Relaxed structures from a DFT study of interstitial O in amorphous In-Ga-Zn oxide (In:Ga:Zn = 5:1:3)

They can include metastable forms and reference structures, such as a clean host or a free molecule. Learned potentials proposed many of the starting structures, and made any amorphous part.

A periodic cell (Ga8In40O97Zn24), relaxed in r2SCAN:
169
Lattice="12.9704 0 0 0 12.9704 0 0 0 12.9704" pbc="T T T"
O 10.793 7.045 0.029
O 5.789 4.268 0.077
O 0.314 4.522 0.199
O 10.398 2.804 0.257
In 11.158 4.951 0.54
O 10.544 10.064 0.541
Zn 12.173 11.212 0.5
Zn 4.111 4.37 0.955
O 2.977 6.013 0.981
O 10.967 12.8 0.999
O 2.336 0.699 1.111
O 7.588 1.603 1.091
In 1.169 2.713 1.085
In 4.121 7.779 1.106
Zn 4.374 0.723 1.191
In 7.495 4.358 1.17
O 5.892 8.95 1.225
In 2.873 11.108 1.267
O 2.624 9.096 1.508
O 4.804 11.801 1.517
Zn 7.514 7.856 1.631
Zn 9.37 2.163 1.748
O 0.739 11.225 1.731
In 6.592 10.747 2.004
In 0.592 8.987 2.093
O 7.344 6.126 2.326
Ga 10.161 9.79 2.251
O 10.485 5.351 2.499
O 12.908 1.749 2.577
O 8.406 9.31 2.66
O 0.64 6.99 2.756
In 11.395 0.24 2.908
O 8.12 3.43 2.869
O 1.83 3.798 2.862
O 4.455 4.401 2.852
In 1.411 0.133 2.982
O 4.931 1.377 2.961
Zn 6.972 1.62 3.006
In 2.386 5.856 3.09
O 11.52 8.808 3.056
O 7.026 12.483 3.065
O 4.287 7.144 3.168
Zn 5.71 5.762 3.402
O 10.339 11.253 3.401
O 9.722 1.283 3.456
O 2.959 11.781 3.456
In 11.75 6.552 3.72
In 3.592 2.768 3.807
In 4.918 12.394 3.902
In 8.841 5.084 4.045
O 5.587 10.345 4.042
O 12.789 12.325 4.168
In 8.679 12.396 4.237
O 0.884 9.653 4.283
In 0.418 2.982 4.383
O 2.05 1.504 4.45
O 12.294 4.721 4.683
In 4.794 8.489 4.668
In 8.622 8.81 4.74
In 11.908 10.347 4.715
O 9.71 6.888 4.849
O 6.766 5.131 4.87
O 6.809 7.964 5.024
Zn 2.243 10.944 5.016
O 7.38 1.417 5.051
O 2.178 6.253 5.194
O 8.072 10.762 5.495
In 9.876 1.944 5.595
In 1.406 8.139 5.591
O 11.998 1.972 5.654
O 4.471 3.007 5.692
O 12.468 7.237 5.732
O 3.285 9.448 5.734
O 10.082 12.819 5.713
O 8.898 3.752 5.827
In 6.588 3.275 5.892
O 10.316 9.433 5.873
Zn 6.211 10.708 6.002
O 5.168 12.475 6.027
In 12.896 0.161 6.108
O 1.488 3.634 6.206
In 0.176 5.281 6.512
In 6.626 6.524 6.52
O 4.629 7.224 6.482
Zn 10.718 7.587 6.527
O 1.865 12.196 6.462
Zn 6.818 0.438 6.717
O 12.279 11.167 6.68
Ga 3.059 3.02 6.884
Zn 3.191 6.031 6.867
In 9.719 11.2 6.951
Zn 3.678 12.682 7.401
O 6.697 4.718 7.593
O 1.528 8.918 7.556
O 5.774 9.976 7.743
O 9.763 1.866 7.825
O 6.837 2.097 7.775
O 2.899 1.536 7.936
Zn 8.445 3.403 7.897
In 3.747 9.195 7.869
O 7.942 12.229 7.856
O 3.522 4.467 8.024
O 1.392 6.223 8.05
In 0.984 10.967 8.006
O 12.811 1.036 8.07
O 11.87 4.633 8.094
O 7.782 7.388 8.068
O 10.84 7.663 8.389
In 11.534 2.688 8.591
O 3.002 11.068 8.692
O 10.489 11.797 8.727
Zn 5.208 4.591 8.866
Zn 6.463 8.478 8.914
O 4.981 12.839 9.01
O 0.429 0.172 9.135
O 4.656 7.793 9.174
In 0.67 7.935 9.203
Ga 1.727 1.566 9.323
O 9.246 4.403 9.332
Zn 1.98 4.828 9.303
Zn 7.87 5.854 9.326
In 6.599 11.37 9.269
In 9.239 0.38 9.379
Zn 5.994 1.48 9.408
Zn 9.399 8.526 9.447
In 10.987 5.888 9.578
O 0.938 3.191 9.717
O 0.252 10.08 9.773
O 7.771 9.625 10.113
O 7.338 0.189 10.348
O 4.929 2.925 10.344
O 6.258 5.379 10.284
In 11.582 11.213 10.321
O 10.655 1.835 10.387
O 9.216 6.84 10.464
O 2.268 8.458 10.492
In 3.743 11.922 10.503
O 12.465 7.085 10.655
Ga 3.697 7.331 10.679
O 2.659 0.911 10.812
O 2.817 5.683 10.833
O 5.309 10.627 10.796
O 10.586 9.388 10.94
In 9.479 3.478 11.277
Ga 6.252 3.902 11.326
O 11.309 4.554 11.258
O 9.875 12.319 11.314
O 7.591 2.657 11.369
Zn 12.921 3.495 11.397
Zn 1.412 9.827 11.533
Ga 3.825 2.145 11.63
O 12.657 12.17 11.821
Ga 11.752 8.236 11.956
In 6.252 9.307 12.035
O 4.781 7.771 12.089
In 9.094 10.481 12.073
O 2.49 11.363 12.111
Zn 1.369 0.135 12.27
In 11.255 0.898 12.259
Ga 9.094 6.883 12.262
In 7.121 0.55 12.382
O 5.003 0.923 12.366
O 0.227 1.819 12.361
Zn 1.895 5.394 12.466
O 8.833 5.098 12.728
O 8.082 8.333 12.741
O 2.939 3.251 12.81
O 0.101 9.153 12.857
O 7.343 11.243 12.951

A periodic cell (Ga8In40O97Zn24), relaxed in HSE06:
169
Lattice="12.9704 0 0 0 12.9704 0 0 0 12.9704" pbc="T T T"
O 5.797 4.342 0.012
O 10.798 7.024 0.022
O 0.32 4.516 0.218
O 10.408 2.806 0.252
Zn 12.176 11.241 0.512
In 11.155 4.939 0.553
O 10.536 10.11 0.569
Zn 4.137 4.343 0.962
O 3.006 5.989 1.028
O 11.055 12.85 1.034
O 2.326 0.714 1.117
O 7.606 1.484 1.105
In 1.201 2.72 1.076
In 4.129 7.764 1.122
Zn 4.36 0.655 1.192
In 7.427 4.427 1.183
O 5.892 8.921 1.234
In 2.853 11.052 1.279
O 2.611 9.047 1.547
O 4.772 11.732 1.486
Zn 7.544 7.879 1.64
Zn 9.338 2.173 1.73
O 0.754 11.194 1.732
In 6.558 10.724 2.007
In 0.56 9.001 2.094
Ga 10.166 9.838 2.277
O 7.361 6.16 2.352
O 10.505 5.346 2.512
O 0.002 1.802 2.582
O 4.81 4.163 2.736
O 0.562 7.004 2.712
O 8.421 9.333 2.679
O 8.126 3.443 2.802
In 11.43 0.324 2.94
O 1.964 3.849 2.86
In 1.456 0.16 2.991
O 4.906 1.28 2.969
Zn 6.928 1.598 2.979
In 2.289 5.932 3.087
O 11.517 8.851 3.074
O 7.001 12.42 3.088
O 4.274 7.075 3.186
Zn 5.713 5.721 3.41
O 10.359 11.302 3.414
O 9.721 1.294 3.455
O 2.954 11.769 3.463
In 11.724 6.561 3.742
In 3.677 2.776 3.776
In 4.914 12.349 3.931
In 8.848 5.075 4.014
O 5.538 10.294 4.051
O 12.824 12.356 4.146
In 8.68 12.41 4.209
O 0.861 9.643 4.321
O 2.103 1.548 4.431
In 0.489 3.017 4.369
O 12.364 4.742 4.662
In 4.786 8.427 4.696
In 8.629 8.824 4.743
In 11.908 10.398 4.719
O 9.706 6.895 4.833
O 6.813 5.133 4.868
O 7.309 1.431 5.008
Zn 2.255 10.907 5.019
O 6.822 8.008 5.083
O 2.158 6.305 5.176
O 12.03 1.933 5.521
O 8.073 10.775 5.485
In 9.928 1.953 5.587
In 1.364 8.15 5.645
O 4.477 3.066 5.678
O 10.015 12.848 5.718
O 8.93 3.729 5.787
O 12.449 7.218 5.754
O 3.281 9.398 5.768
In 6.606 3.271 5.863
O 10.319 9.467 5.873
Zn 6.214 10.669 5.995
O 5.169 12.447 6.034
In 0.002 0.197 6.09
O 1.492 3.657 6.212
O 4.667 7.133 6.438
In 0.159 5.273 6.53
In 6.661 6.504 6.507
Zn 10.708 7.619 6.531
O 1.881 12.184 6.46
Zn 6.823 0.433 6.69
O 12.282 11.238 6.664
Zn 3.183 6.025 6.842
Ga 3.067 3.035 6.865
In 9.693 11.23 6.94
Zn 3.683 12.692 7.409
O 6.734 4.689 7.557
O 1.49 8.957 7.576
O 9.78 1.858 7.829
O 6.836 2.085 7.754
O 5.74 9.984 7.751
O 2.901 1.555 7.918
Zn 8.451 3.385 7.883
In 3.708 9.257 7.898
O 7.92 12.22 7.867
O 12.779 1.069 8.05
O 3.521 4.471 8.02
O 1.382 6.245 8.037
In 0.947 10.999 8.014
O 11.873 4.612 8.11
O 7.742 7.369 8.083
O 10.77 7.635 8.391
In 11.504 2.692 8.646
O 2.956 11.094 8.719
O 10.445 11.753 8.743
Zn 5.234 4.563 8.812
Zn 6.417 8.468 8.895
O 4.97 12.822 9.029
O 0.436 0.251 9.075
O 4.587 7.822 9.153
In 0.68 7.948 9.216
Ga 1.759 1.595 9.329
O 9.258 4.373 9.337
Zn 1.998 4.856 9.302
Zn 7.886 5.834 9.318
In 6.586 11.361 9.275
In 9.236 0.363 9.379
Zn 5.994 1.461 9.384
Zn 9.354 8.503 9.474
In 10.98 5.883 9.577
O 0.976 3.21 9.741
O 0.211 10.101 9.761
O 7.721 9.602 10.117
O 6.261 5.353 10.235
O 7.345 0.181 10.349
O 4.942 2.901 10.341
In 11.537 11.193 10.343
O 10.634 1.82 10.405
O 9.213 6.808 10.478
O 2.244 8.503 10.498
In 3.735 11.911 10.518
O 12.445 7.103 10.625
Ga 3.667 7.374 10.685
O 2.671 0.909 10.81
O 2.775 5.74 10.847
O 5.3 10.634 10.805
O 10.555 9.378 10.97
In 9.48 3.483 11.3
Ga 6.263 3.896 11.295
O 11.312 4.548 11.255
O 9.87 12.307 11.336
O 7.602 2.658 11.389
Zn 12.93 3.496 11.41
Zn 1.364 9.865 11.529
Ga 3.838 2.138 11.632
O 12.644 12.169 11.803
Ga 11.744 8.221 11.952
In 6.252 9.314 12.04
O 4.75 7.812 12.094
In 9.09 10.477 12.108
O 2.482 11.367 12.126
Zn 1.364 0.136 12.272
In 11.263 0.901 12.266
Ga 9.095 6.865 12.271
In 7.112 0.556 12.364
O 5.011 0.933 12.386
O 0.23 1.819 12.368
Zn 1.918 5.395 12.501
O 8.081 8.315 12.74
O 2.949 3.254 12.798
O 8.833 5.091 12.758
O 0.081 9.145 12.855
O 7.325 11.193 12.951

A periodic cell (Ga8In40O97Zn24, charge -1, net moment 1 μB), relaxed in r2SCAN:
169
Lattice="12.9704 0 0 0 12.9704 0 0 0 12.9704" pbc="T T T"
O 10.795 7.058 0.026
O 5.801 4.301 0.071
O 0.316 4.539 0.184
O 10.361 2.827 0.257
In 11.154 4.962 0.535
O 10.585 10.151 0.612
Zn 12.123 11.37 0.688
Zn 4.112 4.367 0.927
In 1.198 2.719 1.044
O 2.99 6.021 0.955
O 2.347 0.682 1.082
O 7.541 1.59 1.081
In 4.135 7.788 1.079
O 10.977 0.002 1.186
Zn 4.38 0.745 1.156
In 7.51 4.358 1.163
O 5.91 8.951 1.213
In 2.876 11.127 1.238
O 2.655 9.111 1.52
O 4.81 11.818 1.485
Zn 7.536 7.872 1.638
Zn 9.353 2.058 1.704
O 0.76 11.207 1.758
In 6.574 10.755 1.993
In 0.605 8.98 2.083
O 7.364 6.134 2.316
Ga 10.189 9.785 2.304
O 0.002 1.776 2.527
O 10.501 5.361 2.5
O 8.425 9.321 2.683
O 8.141 3.429 2.849
O 1.855 3.817 2.838
O 4.475 4.403 2.825
O 0.66 6.988 2.768
O 4.936 1.381 2.937
In 1.423 0.135 2.963
Zn 7 1.619 3.032
In 2.41 5.867 3.076
O 4.294 7.143 3.148
O 11.538 8.78 3.076
O 7.015 12.474 3.081
In 11.422 0.421 3.151
Zn 5.728 5.768 3.379
O 10.394 11.248 3.448
O 2.97 11.781 3.446
O 9.561 1.229 3.456
In 11.761 6.557 3.729
In 3.606 2.775 3.787
In 4.914 12.408 3.897
In 8.848 5.069 4.045
O 5.581 10.347 4.03
In 8.686 12.293 4.21
O 12.862 12.303 4.203
In 0.43 3.007 4.334
O 0.888 9.636 4.298
O 2.063 1.516 4.437
In 4.791 8.492 4.649
O 12.284 4.718 4.696
In 8.626 8.776 4.761
In 11.938 10.37 4.755
O 6.762 5.117 4.855
O 9.713 6.872 4.866
O 6.798 7.931 4.979
Zn 2.239 10.944 5.005
O 7.32 1.468 5.069
O 11.877 1.76 5.168
O 2.178 6.231 5.193
O 8.067 10.708 5.517
In 9.779 1.919 5.587
In 1.416 8.124 5.601
O 4.426 3.022 5.692
O 12.472 7.229 5.75
O 3.285 9.439 5.723
O 9.984 12.809 5.738
O 8.899 3.766 5.844
In 6.538 3.285 5.91
O 10.335 9.428 5.88
Zn 6.201 10.712 5.994
O 5.175 12.475 6.018
In 12.957 0.219 6.152
O 1.428 3.591 6.209
In 0.17 5.277 6.527
In 6.603 6.511 6.499
O 4.613 7.221 6.465
Zn 10.727 7.592 6.547
O 1.886 12.172 6.466
Zn 6.825 0.441 6.717
O 12.251 11.235 6.721
Ga 3.009 2.975 6.886
Zn 3.193 6.007 6.864
In 9.731 11.184 6.976
Zn 3.677 12.68 7.397
O 6.653 4.712 7.579
O 1.524 8.914 7.562
O 5.781 9.967 7.73
O 9.79 1.862 7.824
O 6.852 2.1 7.787
O 12.966 1.4 7.893
O 2.891 1.505 7.949
Zn 8.45 3.403 7.893
In 3.754 9.181 7.855
O 7.933 12.232 7.853
O 3.498 4.439 8.005
O 7.771 7.364 8.022
O 11.824 4.667 8.083
O 1.401 6.2 8.062
In 0.986 10.973 8.051
O 10.817 7.697 8.407
In 11.54 2.717 8.636
O 3.035 11.03 8.682
O 10.378 11.668 8.835
Zn 5.181 4.566 8.863
Zn 6.486 8.472 8.889
O 4.989 12.838 8.994
Ga 1.496 1.436 9.173
O 4.676 7.781 9.156
In 0.706 7.912 9.223
O 9.217 4.418 9.333
Zn 1.98 4.774 9.308
Zn 7.85 5.875 9.318
In 6.591 11.369 9.261
O 0.498 12.749 9.325
In 9.248 0.376 9.394
Zn 5.99 1.478 9.401
Zn 9.441 8.594 9.503
In 10.965 5.911 9.577
O 0.934 3.172 9.744
O 0.253 10.003 9.822
O 7.751 9.61 10.105
O 7.343 0.187 10.342
O 4.924 2.932 10.32
O 6.241 5.377 10.27
In 11.678 11.283 10.344
O 10.646 1.842 10.4
O 9.195 6.871 10.458
O 2.299 8.424 10.518
In 3.719 11.942 10.479
O 2.593 0.911 10.73
O 12.46 7.072 10.651
Ga 3.737 7.307 10.669
O 2.844 5.663 10.819
O 5.312 10.669 10.817
O 10.615 9.434 10.994
In 9.463 3.486 11.271
Ga 6.233 3.904 11.322
O 11.291 4.562 11.254
O 7.576 2.663 11.37
Zn 12.919 3.511 11.385
O 9.894 12.385 11.385
Ga 3.756 2.128 11.539
Zn 1.423 9.789 11.563
Ga 11.781 8.239 11.958
In 6.288 9.323 12.009
O 12.619 12.174 11.956
O 4.827 7.768 12.072
In 9.153 10.533 12.126
O 2.477 11.355 12.092
Zn 1.357 0.145 12.202
O 4.962 0.93 12.308
In 11.238 0.929 12.334
Ga 9.099 6.903 12.259
In 7.084 0.55 12.364
O 0.209 1.833 12.351
Zn 1.892 5.416 12.444
O 8.831 5.119 12.716
O 2.947 3.246 12.777
O 8.117 8.368 12.756
O 0.156 9.059 12.884
O 7.362 11.25 12.952

A periodic cell (Ga8In40O97Zn24, charge -1, net moment 1 μB), relaxed in HSE06:
169
Lattice="12.9704 0 0 0 12.9704 0 0 0 12.9704" pbc="T T T"
O 10.808 7.045 0.015
O 5.82 4.298 0.074
O 10.371 2.824 0.244
O 0.317 4.532 0.184
In 11.158 4.954 0.529
O 10.584 10.166 0.632
Zn 12.137 11.375 0.677
Zn 4.126 4.369 0.931
In 1.2 2.722 1.047
O 3.011 6.031 0.971
O 2.333 0.678 1.099
O 7.569 1.469 1.103
In 4.138 7.805 1.086
O 11.023 0.015 1.181
Zn 4.365 0.724 1.169
In 7.513 4.439 1.162
O 5.911 8.96 1.205
In 2.853 11.12 1.247
O 2.645 9.108 1.511
O 4.782 11.798 1.496
Zn 7.545 7.906 1.638
Zn 9.335 2.071 1.692
O 0.761 11.187 1.768
In 6.545 10.758 1.989
In 0.601 8.975 2.083
O 7.357 6.17 2.318
Ga 10.206 9.786 2.32
O 0.022 1.793 2.54
O 10.525 5.355 2.498
O 8.447 9.327 2.699
O 8.154 3.445 2.793
O 1.874 3.83 2.837
O 4.504 4.385 2.823
O 0.657 6.989 2.76
In 1.437 0.15 2.982
O 4.922 1.356 2.953
Zn 6.988 1.59 3.018
In 11.44 0.444 3.137
In 2.408 5.88 3.075
O 4.3 7.148 3.148
O 11.554 8.785 3.08
O 7.003 12.431 3.114
Zn 5.731 5.766 3.388
O 9.58 1.224 3.453
O 10.413 11.256 3.45
O 2.962 11.787 3.462
In 11.773 6.55 3.73
In 3.619 2.78 3.783
In 4.906 12.389 3.909
In 8.87 5.054 4.039
O 5.552 10.325 4.038
In 8.704 12.28 4.187
O 12.866 12.33 4.198
In 0.446 3.019 4.335
O 0.874 9.629 4.327
O 2.072 1.54 4.435
O 12.303 4.72 4.699
In 4.794 8.465 4.671
O 6.798 5.109 4.844
O 9.715 6.873 4.843
In 8.634 8.776 4.762
In 11.945 10.398 4.757
O 7.3 1.491 5.047
O 6.812 7.947 5.008
Zn 2.244 10.922 5.013
O 11.894 1.764 5.174
O 2.189 6.266 5.174
O 8.076 10.709 5.509
In 9.8 1.914 5.574
In 1.398 8.12 5.621
O 4.427 3.045 5.682
O 3.285 9.408 5.741
O 9.941 12.819 5.738
O 8.932 3.75 5.816
O 12.472 7.206 5.757
In 6.537 3.282 5.894
O 10.34 9.449 5.873
Zn 6.208 10.703 5.986
O 5.18 12.471 6.013
In 0.01 0.238 6.155
O 1.446 3.622 6.196
O 4.643 7.172 6.44
In 0.155 5.263 6.543
In 6.623 6.493 6.486
Zn 10.732 7.607 6.535
O 1.884 12.166 6.469
Zn 6.838 0.441 6.697
O 12.253 11.269 6.707
Zn 3.193 6.002 6.844
Ga 3.015 2.992 6.878
In 9.717 11.198 6.966
Zn 3.676 12.688 7.395
O 6.668 4.69 7.552
O 1.504 8.928 7.566
O 5.755 9.979 7.728
O 9.783 1.848 7.822
O 6.844 2.094 7.771
O 0 1.405 7.904
O 2.894 1.519 7.933
Zn 8.452 3.395 7.876
In 3.731 9.217 7.861
O 7.92 12.217 7.862
O 3.508 4.444 8.004
O 7.728 7.339 8.035
In 0.964 10.982 8.047
O 11.827 4.638 8.098
O 1.39 6.211 8.053
O 10.753 7.664 8.396
In 11.523 2.691 8.625
O 3.005 11.035 8.695
Zn 5.205 4.538 8.845
O 10.378 11.672 8.821
Zn 6.446 8.469 8.865
O 4.978 12.822 9.002
O 4.621 7.808 9.144
Ga 1.513 1.464 9.166
In 0.721 7.92 9.228
O 9.216 4.397 9.334
Zn 2 4.795 9.31
Zn 7.854 5.86 9.325
In 6.578 11.364 9.264
O 0.522 12.772 9.308
In 9.244 0.363 9.392
Zn 5.982 1.461 9.381
Zn 9.403 8.569 9.516
In 10.959 5.901 9.567
O 0.975 3.182 9.764
O 0.223 10.015 9.806
O 7.703 9.588 10.097
O 7.348 0.19 10.341
O 4.938 2.911 10.334
O 6.246 5.344 10.263
O 10.64 1.83 10.397
In 11.636 11.254 10.353
O 9.197 6.847 10.466
O 2.275 8.448 10.53
In 3.708 11.93 10.479
O 12.44 7.09 10.615
O 2.606 0.908 10.73
Ga 3.716 7.34 10.676
O 2.82 5.704 10.833
O 5.311 10.692 10.83
O 10.584 9.427 11.011
O 11.293 4.56 11.247
In 9.475 3.483 11.272
Ga 6.242 3.886 11.328
O 7.597 2.665 11.413
Zn 12.921 3.501 11.384
O 9.893 12.365 11.384
Ga 3.762 2.118 11.551
Zn 1.393 9.813 11.564
Ga 11.779 8.229 11.946
O 12.609 12.169 11.927
In 6.294 9.334 12.002
O 4.811 7.804 12.072
O 2.474 11.363 12.099
Zn 1.351 0.149 12.196
In 9.158 10.537 12.167
O 4.974 0.945 12.337
In 11.241 0.923 12.326
Ga 9.112 6.906 12.259
In 7.079 0.559 12.351
O 0.206 1.828 12.364
Zn 1.897 5.431 12.472
O 8.849 5.125 12.721
O 2.958 3.234 12.792
O 8.118 8.359 12.75
O 0.14 9.055 12.882
O 7.356 11.223 12.952

A periodic cell (Ga8In40O97Zn24, charge -2), relaxed in r2SCAN:
169
Lattice="12.9704 0 0 0 12.9704 0 0 0 12.9704" pbc="T T T"
O 10.812 7.083 0.017
O 5.842 4.304 0.066
O 0.355 4.439 0.172
O 10.395 2.869 0.286
In 11.216 4.984 0.532
O 10.569 10.191 0.645
Zn 12.104 11.424 0.731
Zn 4.148 4.382 0.905
O 3.002 6.033 0.925
In 1.257 2.574 1.004
O 7.58 1.702 1.085
In 4.1 7.841 1.055
Zn 4.519 0.795 1.177
In 7.554 4.266 1.163
O 5.904 8.935 1.247
In 2.83 11.29 1.172
O 10.977 0.053 1.255
O 2.502 0.732 1.283
O 2.644 9.227 1.402
O 4.813 11.833 1.52
Zn 7.522 7.845 1.649
Zn 9.416 2.052 1.74
O 0.734 11.268 1.783
In 6.582 10.743 1.99
In 0.629 9.036 2.093
O 7.398 6.09 2.315
Ga 10.192 9.768 2.329
O 0.042 1.748 2.544
O 10.545 5.405 2.485
O 8.434 9.296 2.71
O 1.865 3.792 2.816
O 4.469 4.417 2.809
O 0.714 7.04 2.789
O 8.218 3.442 2.899
O 5.026 1.402 2.991
In 2.427 5.839 3.047
In 1.454 0.146 3.067
Zn 7.074 1.611 3.053
O 4.292 7.152 3.114
O 11.555 8.776 3.085
O 7.063 12.465 3.068
In 11.45 0.435 3.218
Zn 5.739 5.767 3.342
O 9.553 1.195 3.48
O 10.415 11.227 3.484
O 2.975 11.755 3.479
In 11.79 6.586 3.723
In 3.616 2.763 3.754
In 4.925 12.396 3.858
In 8.849 5.115 4.04
O 5.613 10.345 4.028
In 8.712 12.27 4.24
In 0.443 3.019 4.331
O 0.862 9.655 4.329
O 12.866 12.298 4.297
O 2.09 1.542 4.514
In 4.805 8.491 4.608
O 12.299 4.74 4.683
In 8.627 8.791 4.794
In 11.927 10.381 4.831
O 6.741 5.129 4.853
O 9.72 6.901 4.877
O 6.799 7.928 4.982
Zn 2.236 10.94 5.031
O 7.386 1.469 5.095
O 11.845 1.771 5.116
O 2.202 6.229 5.167
O 8.075 10.715 5.545
In 9.741 1.931 5.585
In 1.432 8.108 5.571
O 4.435 3.028 5.662
O 3.292 9.421 5.676
O 8.9 3.805 5.847
O 12.473 7.24 5.764
O 10.028 12.805 5.779
In 6.535 3.291 5.895
O 10.328 9.459 5.943
Zn 6.201 10.716 5.987
O 5.182 12.476 5.98
In 12.88 0.23 6.23
O 1.458 3.651 6.17
In 0.161 5.28 6.531
In 6.59 6.513 6.504
O 4.593 7.225 6.465
O 1.857 12.159 6.488
Zn 10.728 7.603 6.568
Zn 6.81 0.445 6.71
Ga 3.002 2.947 6.84
Zn 3.192 5.952 6.832
O 12.217 11.235 6.869
In 9.723 11.224 7.066
Zn 3.664 12.672 7.331
O 1.567 8.848 7.549
O 6.657 4.715 7.578
O 5.807 9.937 7.708
O 12.926 1.496 7.836
O 9.738 1.906 7.825
O 6.814 2.114 7.761
In 3.806 9.082 7.789
O 7.916 12.237 7.843
O 2.856 1.481 7.894
Zn 8.428 3.47 7.877
O 3.524 4.401 7.978
O 7.764 7.356 8.017
O 11.801 4.714 8.077
O 1.425 6.14 8.077
In 1.082 10.934 8.081
O 10.757 7.735 8.423
In 11.523 2.751 8.61
O 3.113 10.907 8.633
Zn 5.188 4.558 8.87
Zn 6.501 8.472 8.909
O 4.93 12.809 8.903
O 10.23 11.736 9.024
Ga 1.414 1.356 9.075
O 4.708 7.726 9.157
In 0.793 7.835 9.242
In 6.543 11.376 9.245
Zn 5.863 1.479 9.326
O 9.228 4.455 9.333
Zn 2.019 4.684 9.301
Zn 7.854 5.906 9.344
In 9.126 0.512 9.425
O 0.745 12.584 9.544
In 10.964 5.951 9.585
Zn 9.417 8.633 9.55
O 0.939 3.119 9.741
O 0.323 9.874 9.814
O 7.719 9.622 10.098
In 11.835 11.243 10.129
O 7.195 0.253 10.242
O 4.936 2.942 10.315
O 6.255 5.364 10.277
O 10.645 1.865 10.385
In 3.66 11.917 10.408
O 9.196 6.897 10.488
O 12.432 7.126 10.649
O 2.331 8.324 10.598
O 2.687 0.924 10.69
Ga 3.803 7.239 10.683
O 2.904 5.592 10.799
O 5.279 10.689 10.828
O 10.598 9.55 10.998
O 11.341 4.576 11.249
In 9.504 3.541 11.271
Ga 6.258 3.877 11.319
O 7.644 2.682 11.358
Zn 12.931 3.438 11.38
Zn 1.092 0.015 11.626
Ga 3.805 2.094 11.562
Zn 1.476 9.689 11.623
O 9.361 12.8 11.719
O 12.268 12.14 11.901
Ga 11.755 8.302 11.951
In 6.324 9.35 12.016
O 2.354 11.397 12.029
O 4.873 7.767 12.075
In 9.21 10.712 12.152
In 7.286 0.606 12.312
O 0.207 1.711 12.307
Ga 9.097 6.902 12.295
O 5.106 1.031 12.362
In 11.136 0.971 12.375
Zn 1.952 5.295 12.425
O 8.863 5.112 12.736
O 2.972 3.244 12.767
O 8.102 8.337 12.788
O 0.127 9.097 12.905
O 7.338 11.175 12.956
